Relaxed point defects in CaF2 (Pnma)

Each is one defect in a periodic cell, named by the atoms that it adds and removes. Nearby atoms may have rearranged, and its site needn't be the most stable one. Unless it was free, the lattice is the bulk crystal's, which may come from another functional.

One interstitial Mg atom (Ca24F48Mg, charge -1, atomic moments summing to 0.3 μB), loosely relaxed in r2SCAN:
73
Lattice="5.9267 3.5631 6.9722 5.9267 -3.5631 -6.9722 0 7.1261 -6.9722" pbc="T T T"
F 6.001 2.635 -11.64
Ca 4.435 4.501 -11.27
F 7.8 4.486 -10.886
Ca 7.295 2.583 -9.739
F 5.786 0.873 -9.288
F 5.677 4.442 -9.308
F 2.787 4.337 -8.199
F 8.883 4.289 -8.015
Ca 4.471 2.711 -7.823
Ca 4.32 6.225 -7.78
F 6.757 6.159 -7.593
F 0.913 6.265 -7.59
Ca 10.464 6.41 -7.601
F 6.827 -0.865 -7.464
F 6.818 2.684 -7.548
F 5.067 4.473 -6.588
F 5.156 1.019 -6.527
F 5.279 -2.621 -6.358
Ca 1.427 4.382 -6.306
Ca 7.413 0.897 -6.235
Ca 7.391 4.4 -6.188
F 2.977 6.03 -5.953
F 3.108 2.668 -5.876
F 9.066 2.593 -5.756
F 9.087 6.156 -5.795
F 6.086 2.817 -4.769
F 6.309 5.994 -4.802
F 5.988 -0.739 -4.738
Ca 4.349 0.965 -4.406
Ca 4.398 4.614 -4.448
Ca 10.384 4.458 -4.288
F 1.996 4.429 -4.092
F 2.035 0.933 -3.99
F 7.961 0.921 -4.044
F 8.133 4.448 -4.027
F 8.113 7.911 -3.969
F 3.739 2.795 -3.227
Ca 4 8.137 -3.114
F 3.827 -0.839 -2.998
F 9.797 6.225 -3.027
F 3.669 6.012 -2.851
Ca 7.05 -0.795 -2.815
Ca 7.38 2.739 -2.85
F 9.637 2.784 -2.842
Ca 1.46 2.676 -2.7
Ca 7.479 6.166 -2.673
F 9.189 -0.59 -2.463
F 5.719 1.077 -2.53
F 5.746 4.468 -2.416
F 5.891 7.72 -2.069
F 2.871 0.998 -1.268
Ca 4.512 2.764 -1.199
F 2.838 4.404 -1.165
F 8.817 4.587 -1.176
F 8.92 1.082 -0.722
Ca 10.467 2.732 -0.72
F 6.82 2.762 -0.744
Ca 4.484 6.092 -0.646
F 6.742 6.056 -0.437
F 5.204 1.021 0.066
F 5.092 8 0.497
F 5.098 4.185 0.641
Ca 1.664 0.882 0.741
Ca 7.537 4.35 0.724
Ca 7.407 0.618 0.829
F 3.094 2.74 0.891
F 9.311 2.86 1.258
Mg 4.932 2.164 1.601
F 6.825 2.519 1.757
F 5.936 6.232 2.378
Ca 4.338 4.596 2.956
Ca 7.266 2.605 4.079
F 5.689 4.698 4.814

One interstitial Mg atom (Ca24F48Mg, charge +1, atomic moments summing to 0.4 μB), loosely relaxed in r2SCAN:
73
Lattice="5.9267 3.5631 6.9722 5.9267 -3.5631 -6.9722 0 7.1261 -6.9722" pbc="T T T"
F 5.995 2.702 -11.669
Ca 4.468 4.491 -11.244
F 7.957 4.434 -10.93
Ca 7.269 2.603 -9.744
F 5.763 0.886 -9.306
F 5.78 4.47 -9.278
F 8.913 4.357 -8.199
F 2.821 4.452 -8.172
Ca 4.48 2.711 -7.794
Ca 4.436 6.223 -7.755
Ca 10.445 6.275 -7.691
F 6.74 -0.921 -7.511
F 6.853 2.643 -7.529
F 0.894 6.28 -7.488
F 6.824 6.261 -7.497
F 5.093 0.951 -6.52
F 5.167 4.485 -6.522
Ca 1.437 4.433 -6.285
Ca 7.459 4.415 -6.272
Ca 7.359 0.843 -6.202
F 3.097 2.738 -5.91
F 9.042 6.203 -5.853
F 3.099 6.172 -5.832
F 9.03 2.618 -5.727
F 6.082 -0.838 -4.695
F 6.06 2.7 -4.717
Ca 4.424 0.891 -4.37
Ca 4.372 4.484 -4.416
F 5.827 6.343 -4.408
Ca 10.341 4.527 -4.303
F 1.972 4.432 -4.095
F 7.987 4.545 -4.067
F 2.126 0.941 -4.006
F 8.009 0.914 -4
F 8.104 7.975 -4.002
Ca 4.217 7.799 -3.462
F 3.71 2.709 -3.234
F 3.875 -0.86 -2.989
F 9.77 6.262 -2.995
F 9.656 2.856 -2.908
F 9.601 -0.793 -2.807
Ca 7.386 2.754 -2.792
F 3.618 5.865 -2.766
Ca 7.314 -0.842 -2.739
Ca 1.441 2.68 -2.731
Ca 7.441 6.258 -2.671
F 5.766 0.997 -2.431
F 5.729 4.362 -2.345
F 5.931 8.091 -2.141
Ca 4.489 2.657 -1.257
F 2.853 0.898 -1.244
F 8.754 4.573 -1.17
F 8.839 0.993 -1.134
F 2.847 4.266 -1.068
Ca 10.393 2.725 -0.769
F 6.807 2.71 -0.582
Ca 4.389 6.058 -0.619
F 6.667 6.136 -0.497
F 5.154 0.993 0.26
F 11.024 0.924 0.523
F 5.058 7.973 0.497
Ca 7.554 0.902 0.741
F 5.033 4.184 0.664
Ca 1.504 0.881 0.765
Ca 7.505 4.462 0.761
F 3.03 2.626 0.98
F 9.156 2.739 1.179
Mg 4.893 2.401 1.434
F 6.639 2.677 2.035
F 5.935 6.208 2.346
Ca 4.324 4.674 2.941
Ca 7.505 2.692 4.254
F 5.797 4.441 4.63

One interstitial N atom (Ca24F48N, charge -3), loosely relaxed in r2SCAN:
73
Lattice="5.9267 3.5631 6.9722 5.9267 -3.5631 -6.9722 0 7.1261 -6.9722" pbc="T T T"
F 6.007 2.585 -11.582
Ca 4.369 4.458 -11.325
F 7.952 4.508 -11.025
Ca 7.339 2.727 -9.708
F 5.784 0.942 -9.291
F 5.725 4.532 -9.317
F 2.821 4.325 -8.104
F 8.676 4.468 -8.12
Ca 4.389 6.171 -7.879
Ca 4.397 2.638 -7.737
Ca 10.267 6.375 -7.59
F 6.715 2.753 -7.521
F 6.737 -0.84 -7.449
F 6.711 6.279 -7.449
F 5.148 0.951 -6.487
F 5.042 4.475 -6.498
F 5.454 -2.692 -6.361
Ca 7.399 0.963 -6.258
Ca 1.435 4.416 -6.202
Ca 7.335 4.499 -6.154
F 8.913 2.802 -5.862
F 3.016 6.104 -5.883
F 3.159 2.765 -5.724
F 9.111 5.808 -5.67
F 6.014 6.234 -4.663
F 5.997 2.744 -4.642
F 5.912 -0.781 -4.548
Ca 4.334 0.971 -4.282
Ca 10.305 4.41 -4.286
Ca 4.367 4.514 -4.305
Ca 4.462 8.169 -4.222
F 7.985 0.906 -4.126
F 2.052 4.472 -3.993
F 7.942 4.425 -3.917
F 8.047 7.895 -3.933
F 2.079 1.064 -3.841
F 3.675 -0.902 -3.024
F 9.771 6.222 -2.973
F 3.685 6.287 -3.048
F 9.722 2.71 -2.937
F 3.822 2.787 -2.924
F 9.637 -0.935 -2.818
Ca 7.343 -0.817 -2.702
Ca 7.379 2.619 -2.723
Ca 1.44 2.756 -2.622
Ca 7.434 6.196 -2.615
F 5.663 0.888 -2.328
F 5.686 4.592 -2.33
F 5.743 7.823 -2.268
F 8.431 0.92 -1.624
F 2.81 0.997 -1.237
F 2.709 4.521 -1.241
F 8.751 4.503 -1.179
Ca 4.422 6.333 -0.887
Ca 4.426 2.723 -0.699
Ca 10.25 2.622 -0.639
F 6.698 2.735 -0.598
F 6.788 9.741 -0.594
F 6.763 6.163 -0.427
F 4.773 0.774 0.438
F 4.824 4.619 0.456
F 5.111 8.009 0.462
F 9.139 0.962 0.582
Ca 1.661 0.853 0.674
Ca 7.013 1.03 0.98
Ca 7.129 4.358 1.016
F 2.97 2.717 1.098
F 9.072 3.245 1.261
N 5.954 2.697 2.236
F 6.011 6.246 2.363
Ca 4.446 4.346 2.783
Ca 7.22 2.677 4.068
F 5.621 4.525 4.838

One interstitial N atom (Ca24F48N, charge -1), loosely relaxed in r2SCAN:
73
Lattice="5.9267 3.5631 6.9722 5.9267 -3.5631 -6.9722 0 7.1261 -6.9722" pbc="T T T"
F 6.14 2.605 -11.599
Ca 4.578 4.332 -11.148
Ca 7.493 2.617 -9.612
F 5.876 0.907 -9.33
F 5.816 4.285 -9.192
F 2.883 4.423 -8.128
F 8.821 4.388 -8.102
Ca 4.513 2.706 -7.776
Ca 10.431 6.146 -7.787
Ca 4.468 6.215 -7.705
F 6.77 -0.92 -7.533
F 0.939 6.192 -7.5
F 6.784 6.168 -7.482
F 6.87 2.633 -7.42
F 5.093 1.025 -6.499
F 5.135 4.434 -6.423
Ca 7.456 4.409 -6.163
Ca 1.531 4.452 -6.167
Ca 7.402 0.804 -6.122
F 3.103 2.718 -5.831
F 9.031 6.138 -5.843
F 3.159 6.189 -5.773
F 9.129 2.702 -5.745
F 4.862 -0.909 -5.266
N 6.301 -0.972 -4.716
F 6.11 2.694 -4.563
F 6.108 6.242 -4.632
Ca 10.403 4.388 -4.266
Ca 4.468 8.002 -4.253
Ca 4.491 4.456 -4.247
Ca 4.57 0.963 -4.144
F 2.227 0.869 -4.011
F 2.176 4.426 -3.969
F 8.083 4.424 -3.971
F 8.137 7.989 -4.014
F 8.142 0.938 -3.944
F 2.206 7.948 -3.922
F 9.762 6.151 -2.973
F 3.88 -0.921 -2.9
F 3.845 2.713 -2.921
F 9.844 2.657 -2.892
F 3.882 6.208 -2.941
Ca 7.437 -0.885 -2.69
Ca 1.515 2.63 -2.704
Ca 7.464 6.22 -2.692
Ca 7.495 2.679 -2.625
F 5.851 4.496 -2.329
F 5.85 8.017 -2.343
F 5.84 0.911 -2.236
F 8.737 0.841 -1.183
F 8.737 4.453 -1.182
F 2.878 0.901 -1.135
F 2.877 4.439 -1.109
Ca 4.445 2.652 -0.73
Ca 10.379 2.658 -0.658
Ca 4.492 6.203 -0.746
F 6.686 2.683 -0.525
F 6.796 6.253 -0.51
F 11.015 0.713 0.438
F 5.096 0.853 0.537
F 5.096 4.448 0.546
F 5.149 7.994 0.523
Ca 7.402 0.84 0.77
Ca 1.469 0.882 0.833
Ca 7.41 4.476 0.782
F 8.696 2.651 0.911
F 3.167 2.64 1.212
F 6.077 2.637 2.347
F 6.114 6.202 2.333
Ca 4.484 4.438 2.738
F 3.842 2.647 4
Ca 7.49 2.646 4.242
F 5.899 4.373 4.585

One interstitial N atom (Ca24F48N, charge +1), loosely relaxed in r2SCAN:
73
Lattice="5.9267 3.5631 6.9722 5.9267 -3.5631 -6.9722 0 7.1261 -6.9722" pbc="T T T"
F 6.053 2.704 -11.594
Ca 4.413 4.393 -11.289
Ca 7.457 2.635 -9.703
F 5.866 4.476 -9.387
F 5.794 0.94 -9.338
F 8.814 4.497 -8.151
F 2.884 4.435 -8.104
Ca 4.74 5.995 -8.117
Ca 4.448 2.64 -7.736
Ca 10.457 6.267 -7.747
F 6.695 -0.75 -7.53
F 6.777 2.719 -7.522
F 6.868 6.27 -7.462
F 0.972 6.3 -7.346
N 3.294 6.997 -6.591
F 5.044 0.893 -6.469
F 5.134 4.462 -6.471
Ca 7.374 0.975 -6.182
Ca 1.448 4.368 -6.185
Ca 7.465 4.458 -6.206
F 3.073 2.626 -5.859
F 9.021 2.697 -5.824
F 9.076 6.274 -5.778
F 3.343 6.09 -5.42
F 6.093 -0.911 -4.672
F 6.094 2.623 -4.661
F 6.079 6.328 -4.625
Ca 4.389 0.891 -4.314
Ca 10.369 4.478 -4.26
Ca 4.573 4.407 -4.233
F 2.054 0.876 -4.058
Ca 4.514 8.039 -4.056
F 8.055 0.913 -3.995
F 2.173 4.45 -4.029
F 8.021 4.457 -4.002
F 2.2 8.01 -4.017
F 8.037 8.023 -3.941
F 3.765 -0.912 -3.102
F 3.854 2.677 -3.036
F 9.752 2.685 -3.011
F 3.896 6.201 -2.914
F 9.741 6.24 -2.947
Ca 7.528 -0.872 -2.737
Ca 7.431 2.648 -2.657
Ca 1.468 2.684 -2.748
Ca 7.443 6.223 -2.683
F 5.759 0.72 -2.359
F 5.84 4.393 -2.301
F 5.824 8.116 -2.198
F 2.652 1.178 -1.377
F 8.738 0.942 -1.179
F 8.679 4.38 -1.2
F 2.823 4.5 -1.178
Ca 4.344 2.75 -0.826
Ca 10.35 2.699 -0.83
Ca 4.449 6.258 -0.729
F 6.603 2.507 -0.475
F 6.761 6.209 -0.524
F 4.633 0.65 0.537
F 10.948 0.941 0.479
F 5.076 4.451 0.501
F 5.086 8.047 0.521
Ca 7.369 4.386 0.734
Ca 7.47 0.884 0.838
Ca 1.327 1.153 0.814
F 8.978 2.66 1.108
F 3.049 2.789 1.118
F 6.036 2.551 2.271
F 6.052 6.268 2.282
Ca 4.441 4.48 2.68
F 3.855 2.729 4.013
Ca 7.439 2.728 4.332
F 5.789 4.423 4.647

One interstitial N atom (Ca24F48N, charge +3), loosely relaxed in r2SCAN:
73
Lattice="5.9267 3.5631 6.9722 5.9267 -3.5631 -6.9722 0 7.1261 -6.9722" pbc="T T T"
F 5.969 2.789 -11.496
Ca 4.295 4.496 -11.087
Ca 7.438 2.703 -9.681
F 5.79 4.519 -9.276
F 5.78 0.853 -9.214
F 2.833 4.282 -8.174
F 8.742 4.538 -8.185
Ca 4.469 2.505 -7.771
Ca 4.507 5.819 -7.829
Ca 10.373 6.244 -7.753
F 6.815 2.702 -7.55
F 0.991 6.365 -7.459
F 6.65 6.359 -7.421
F 6.924 -1.049 -7.345
F 5.106 0.778 -6.471
F 5.164 4.259 -6.472
Ca 1.5 4.363 -6.274
Ca 7.339 1.012 -6.245
Ca 7.422 4.476 -6.191
F 3.218 5.988 -5.898
Ca 6.89 -2.776 -5.844
F 3.104 2.605 -5.824
F 9.016 2.723 -5.809
F 8.977 6.199 -5.839
F 6.138 2.512 -4.709
F 6.001 6.307 -4.703
F 5.989 -1.013 -4.53
Ca 4.377 4.45 -4.398
Ca 4.398 0.863 -4.315
Ca 10.369 4.477 -4.268
F 8.186 0.697 -4.181
F 2.277 8.057 -4.052
F 8.074 4.437 -4.03
F 2.039 4.516 -4.047
F 1.993 0.887 -3.929
Ca 4.565 7.898 -3.92
F 7.969 7.984 -3.945
F 3.707 2.674 -3.096
F 9.791 2.659 -3.009
F 9.746 6.203 -2.961
F 3.841 6.112 -2.863
F 3.662 -0.781 -2.837
Ca 7.543 2.57 -2.849
Ca 1.403 2.773 -2.751
Ca 7.464 6.143 -2.68
Ca 7.47 -0.861 -2.643
F 5.921 4.392 -2.574
F 5.799 1.005 -2.384
F 5.812 8.027 -2.117
F 8.72 0.852 -1.268
Ca 4.813 3.083 -1.254
F 8.762 4.388 -1.168
F 2.862 4.405 -1.134
F 3.192 1.258 -1.041
Ca 10.379 2.651 -0.823
Ca 4.416 6.337 -0.659
F 6.823 2.607 -0.509
F 6.709 6.129 -0.53
N 3.275 1.229 0.37
F 4.621 0.854 0.494
F 5.056 4.42 0.522
F 5.137 8.113 0.541
F 10.719 0.893 0.572
F 3.382 2.575 0.728
Ca 7.576 0.892 0.791
Ca 7.446 4.433 0.781
F 9.009 2.713 1.253
F 5.977 2.488 2.25
F 6.052 6.26 2.285
Ca 4.573 4.496 2.757
F 3.911 2.687 3.981
Ca 7.282 2.631 4.219
F 5.797 4.489 4.728

One interstitial N atom (Ca24F48N, charge -2, atomic moments summing to 0.7 μB), loosely relaxed in r2SCAN:
73
Lattice="5.9267 3.5631 6.9722 5.9267 -3.5631 -6.9722 0 7.1261 -6.9722" pbc="T T T"
F 5.992 2.603 -11.58
Ca 4.381 4.472 -11.323
F 7.966 4.505 -11.018
Ca 7.336 2.729 -9.702
F 5.772 0.959 -9.298
F 5.726 4.524 -9.313
F 2.814 4.361 -8.107
F 8.685 4.458 -8.13
Ca 4.395 6.196 -7.85
Ca 4.394 2.645 -7.755
F 0.883 6.198 -7.572
Ca 10.265 6.36 -7.595
F 6.756 -0.841 -7.472
F 6.724 2.727 -7.513
F 6.703 6.255 -7.444
F 5.13 0.948 -6.492
F 5.027 4.462 -6.488
F 5.47 -2.682 -6.384
Ca 7.384 0.939 -6.244
Ca 1.434 4.448 -6.207
Ca 7.332 4.452 -6.158
F 3.048 6.152 -5.854
F 3.089 2.723 -5.762
F 8.953 2.754 -5.841
F 9.067 5.795 -5.683
F 5.995 6.25 -4.655
F 5.929 -0.776 -4.553
F 5.982 2.735 -4.632
Ca 4.339 0.959 -4.279
Ca 10.293 4.433 -4.286
Ca 4.368 4.503 -4.301
Ca 4.403 8.094 -4.203
F 7.977 0.922 -4.109
F 2.05 4.487 -4.004
F 8.014 7.944 -3.951
F 2.043 1.033 -3.86
F 7.924 4.414 -3.913
F 3.673 -0.899 -3.004
F 3.766 2.772 -2.972
F 9.726 6.235 -2.98
F 3.705 6.265 -3.013
F 9.661 -0.918 -2.854
F 9.722 2.724 -2.913
Ca 7.347 -0.82 -2.699
Ca 7.365 2.63 -2.685
Ca 1.409 2.762 -2.66
Ca 7.409 6.209 -2.645
F 5.647 0.912 -2.304
F 5.679 4.53 -2.305
F 5.746 7.888 -2.304
F 8.417 0.913 -1.607
F 2.828 0.967 -1.239
F 2.751 4.506 -1.206
F 8.705 4.495 -1.141
Ca 4.409 2.735 -0.798
Ca 4.413 6.303 -0.837
Ca 10.261 2.62 -0.623
F 6.683 2.714 -0.523
F 6.738 6.203 -0.463
F 4.811 0.855 0.469
F 4.911 4.538 0.493
F 5.108 8.023 0.46
F 9.172 0.939 0.581
Ca 1.669 0.882 0.675
Ca 7.068 0.945 0.928
Ca 7.24 4.441 0.934
F 3.03 2.726 1.118
F 9.079 3.205 1.288
N 5.979 2.7 2.226
F 5.993 6.252 2.349
Ca 4.394 4.431 2.786
Ca 7.25 2.691 4.119
F 5.657 4.499 4.774

One interstitial N atom (Ca24F48N, atomic moments summing to 0.7 μB), loosely relaxed in r2SCAN:
73
Lattice="5.9267 3.5631 6.9722 5.9267 -3.5631 -6.9722 0 7.1261 -6.9722" pbc="T T T"
F 6.048 2.702 -11.607
Ca 4.4 4.434 -11.266
F 8.076 4.43 -10.987
Ca 7.447 2.634 -9.704
F 5.754 0.939 -9.301
F 5.812 4.506 -9.34
F 2.813 4.407 -8.144
F 8.809 4.446 -8.136
Ca 4.745 6.172 -7.988
Ca 4.447 2.691 -7.756
Ca 10.381 6.248 -7.765
F 6.687 -0.766 -7.496
F 6.784 2.713 -7.521
F 6.949 6.23 -7.513
F 0.81 6.254 -7.425
F 5.065 0.932 -6.461
F 5.125 4.482 -6.475
N 3.121 6.806 -6.475
Ca 7.397 0.964 -6.196
Ca 1.43 4.387 -6.183
Ca 7.448 4.46 -6.192
F 3.089 2.672 -5.829
F 9.018 2.684 -5.829
F 9.059 6.256 -5.789
F 3.134 5.856 -5.336
F 6.069 -0.911 -4.672
F 6.104 2.644 -4.669
F 6.073 6.237 -4.639
Ca 4.408 0.888 -4.303
Ca 10.374 4.475 -4.263
Ca 4.484 8.025 -4.286
Ca 4.539 4.383 -4.221
F 2.1 0.893 -4.019
F 8.058 0.905 -4.01
F 8.053 4.464 -4.001
F 8.025 8.043 -4.003
F 2.079 4.361 -3.938
F 3.781 -0.889 -3.036
F 3.89 2.648 -2.98
F 9.742 2.691 -3.007
F 3.862 6.216 -2.958
F 9.74 6.256 -2.98
Ca 7.506 -0.895 -2.767
Ca 1.487 2.636 -2.677
Ca 7.431 2.675 -2.707
Ca 7.427 6.253 -2.7
F 5.82 0.782 -2.37
F 5.853 4.45 -2.335
F 5.811 8.045 -2.324
F 2.669 1.117 -1.305
F 8.761 0.939 -1.209
F 2.835 4.459 -1.158
F 8.75 4.475 -1.17
Ca 4.418 2.664 -0.761
Ca 10.344 2.735 -0.819
Ca 4.447 6.233 -0.781
F 6.77 2.676 -0.539
F 6.751 6.221 -0.518
F 5.19 0.895 0.465
F 10.903 0.938 0.481
F 5.07 4.448 0.498
F 5.064 8.019 0.512
Ca 7.451 0.917 0.761
Ca 1.298 1.093 0.806
Ca 7.381 4.445 0.775
F 9.005 2.712 1.129
F 3.066 2.734 1.152
F 6.059 2.695 2.33
F 6.043 6.231 2.303
Ca 4.45 4.467 2.691
F 3.845 2.672 3.975
Ca 7.422 2.701 4.323
F 5.776 4.452 4.655

One interstitial N atom (Ca24F48N, charge +2, atomic moments summing to 0.8 μB), loosely relaxed in r2SCAN:
73
Lattice="5.9267 3.5631 6.9722 5.9267 -3.5631 -6.9722 0 7.1261 -6.9722" pbc="T T T"
F 5.929 2.764 -11.463
Ca 4.238 4.525 -11.029
Ca 7.47 2.699 -9.668
F 5.748 4.528 -9.264
F 5.783 0.879 -9.238
F 2.861 4.398 -8.152
F 8.764 4.448 -8.19
Ca 4.459 2.606 -7.777
Ca 10.335 6.192 -7.805
Ca 4.583 6.044 -7.714
F 6.787 2.711 -7.546
F 6.816 6.226 -7.487
F 0.928 6.353 -7.433
F 6.794 -1.029 -7.343
F 5.089 0.835 -6.471
F 5.15 4.323 -6.457
Ca 7.335 1.005 -6.278
Ca 1.534 4.398 -6.26
Ca 7.426 4.442 -6.178
Ca 6.747 -2.787 -5.825
F 3.119 2.64 -5.784
F 9.033 2.687 -5.834
F 3.25 6.045 -5.807
F 8.979 6.138 -5.829
F 6.129 2.537 -4.704
F 6.067 6.167 -4.671
F 5.935 -1.007 -4.539
Ca 4.384 0.873 -4.305
Ca 4.402 4.412 -4.339
Ca 10.367 4.482 -4.285
F 8.167 0.699 -4.202
Ca 4.577 7.876 -4.213
F 2.206 8.036 -4.072
F 8.074 4.4 -4.004
F 2.049 4.498 -4.031
F 7.93 7.985 -3.978
F 2.027 0.916 -3.892
F 3.751 2.648 -3.013
F 9.796 2.659 -3.003
F 9.693 6.21 -2.965
Ca 7.545 2.546 -2.862
F 3.861 6.163 -2.943
F 3.677 -0.746 -2.788
Ca 7.481 -0.907 -2.692
Ca 1.416 2.776 -2.712
Ca 7.415 6.131 -2.695
F 5.854 0.954 -2.397
F 5.878 4.341 -2.449
F 5.793 7.998 -2.246
F 8.726 0.806 -1.328
F 2.824 4.424 -1.175
Ca 4.896 2.835 -1.111
F 8.804 4.471 -1.136
F 3.06 1.231 -0.981
Ca 10.318 2.684 -0.793
Ca 4.448 6.276 -0.732
F 7.021 2.668 -0.567
F 6.755 6.172 -0.517
F 5.146 0.93 0.414
N 2.977 1.308 0.412
F 5.083 4.399 0.492
F 5.149 8.075 0.511
F 10.601 0.868 0.569
Ca 7.508 0.858 0.738
F 3.282 2.631 0.712
Ca 7.443 4.457 0.818
F 9.017 2.743 1.292
F 6.047 2.646 2.287
F 6.059 6.245 2.303
Ca 4.573 4.478 2.745
F 3.894 2.614 3.899
Ca 7.289 2.631 4.242
F 5.777 4.457 4.73

One interstitial B atom (BCa24F48, charge +3), loosely relaxed in r2SCAN:
73
Lattice="5.9267 3.5631 6.9722 5.9267 -3.5631 -6.9722 0 7.1261 -6.9722" pbc="T T T"
F 5.967 2.809 -11.551
Ca 4.252 4.444 -11.183
F 8.135 4.457 -10.911
Ca 7.399 2.696 -9.657
F 5.818 0.903 -9.294
F 5.799 4.499 -9.347
F 2.843 4.482 -8.066
F 8.768 4.5 -8.139
Ca 4.687 5.942 -8.066
Ca 4.4 2.607 -7.705
Ca 10.359 6.246 -7.706
F 6.719 2.752 -7.507
F 6.805 6.272 -7.454
F 6.87 -0.968 -7.41
F 0.931 6.355 -7.354
F 5.082 0.834 -6.484
F 5.014 4.483 -6.439
Ca 1.388 4.322 -6.262
Ca 7.327 1.01 -6.249
Ca 7.399 4.476 -6.167
F 3.231 6.85 -5.967
Ca 6.909 -2.634 -5.859
F 3.067 2.608 -5.799
F 8.957 2.724 -5.815
F 8.992 6.244 -5.752
F 6.062 2.589 -4.679
F 5.986 -0.965 -4.569
F 5.961 6.277 -4.626
Ca 4.365 0.853 -4.334
Ca 4.483 4.386 -4.262
F 8.158 0.743 -4.168
Ca 10.325 4.517 -4.242
F 2.159 4.616 -4.156
F 8.016 4.436 -3.995
F 1.996 0.894 -3.933
Ca 4.561 7.974 -3.893
F 7.912 7.988 -3.934
F 3.664 -0.854 -2.989
F 3.707 2.639 -3.037
F 9.762 2.693 -3.01
F 3.844 6.139 -2.879
F 9.693 6.248 -2.905
Ca 7.498 2.567 -2.796
Ca 1.418 2.783 -2.765
Ca 7.511 -0.865 -2.679
Ca 7.401 6.141 -2.677
F 5.783 0.856 -2.377
F 5.85 4.339 -2.417
F 5.813 8.054 -2.084
F 8.704 0.896 -1.262
Ca 4.682 2.969 -1.102
F 2.827 4.421 -1.133
F 8.752 4.434 -1.149
F 3.162 0.897 -0.954
Ca 10.359 2.691 -0.828
Ca 4.383 6.299 -0.663
F 6.806 2.636 -0.535
F 6.691 6.126 -0.522
F 5.035 0.898 0.333
B 3.641 0.897 0.364
F 10.74 0.93 0.535
F 4.994 4.398 0.558
F 5.063 8.076 0.561
Ca 7.509 0.911 0.784
Ca 7.403 4.414 0.793
F 3.223 2.066 1.005
F 8.981 2.706 1.21
F 5.986 2.565 2.317
F 6.062 6.303 2.281
Ca 4.556 4.509 2.779
F 3.889 2.721 4.03
Ca 7.314 2.661 4.296
F 5.807 4.507 4.725

One interstitial B atom (BCa24F48, charge +1), loosely relaxed in r2SCAN:
73
Lattice="5.9267 3.5631 6.9722 5.9267 -3.5631 -6.9722 0 7.1261 -6.9722" pbc="T T T"
F 6.01 2.759 -11.548
Ca 4.301 4.423 -11.191
F 8.04 4.482 -10.796
Ca 7.433 2.647 -9.636
F 5.736 4.402 -9.287
F 5.757 0.878 -9.242
F 2.855 4.337 -8.198
F 8.801 4.519 -8.105
Ca 4.597 5.853 -7.942
Ca 4.47 2.547 -7.768
Ca 10.387 6.271 -7.749
F 6.864 -0.982 -7.452
F 6.809 2.666 -7.482
F 6.764 6.242 -7.439
F 0.918 6.363 -7.435
F 5.201 4.281 -6.476
F 5.111 0.81 -6.438
Ca 1.515 4.441 -6.254
Ca 7.425 0.922 -6.217
Ca 7.45 4.444 -6.186
F 3.332 5.857 -5.985
Ca 7.009 -2.63 -5.821
F 3.123 2.628 -5.803
F 9.073 2.735 -5.805
F 8.997 6.24 -5.778
F 6.013 6.317 -4.672
F 6.007 2.628 -4.575
F 5.982 -0.965 -4.537
Ca 4.419 0.887 -4.252
Ca 4.426 4.429 -4.333
Ca 10.344 4.446 -4.281
Ca 4.404 8.047 -4.119
F 2.048 0.897 -3.954
F 8.005 0.9 -4.014
F 7.997 4.432 -3.991
F 2.078 4.49 -4.036
F 7.958 8.009 -3.966
F 3.694 -0.887 -2.98
F 3.716 2.661 -2.951
F 9.724 2.67 -2.986
F 3.833 6.214 -2.982
F 9.698 6.176 -2.976
Ca 1.402 2.73 -2.75
Ca 7.416 2.642 -2.695
Ca 7.399 6.204 -2.719
Ca 7.46 -0.816 -2.648
F 5.793 0.846 -2.34
F 5.773 4.432 -2.339
F 5.745 8.068 -2.22
F 8.682 0.895 -1.181
F 2.821 4.581 -1.217
F 8.757 4.391 -1.148
F 3.178 0.756 -1.005
Ca 4.529 3.035 -0.899
Ca 10.371 2.658 -0.81
Ca 4.477 6.366 -0.779
F 6.717 2.64 -0.482
F 6.816 6.252 -0.548
B 3.43 0.799 0.404
F 4.872 0.819 0.376
F 10.799 0.913 0.532
F 5.216 4.633 0.48
F 5.134 8.102 0.53
Ca 7.409 0.894 0.805
Ca 7.452 4.463 0.773
F 3.305 3.143 1.076
F 8.963 2.677 1.175
F 6.007 2.583 2.273
F 6.034 6.297 2.342
Ca 4.424 4.505 2.629
F 3.831 2.755 4.005
Ca 7.306 2.668 4.244
F 5.769 4.477 4.652
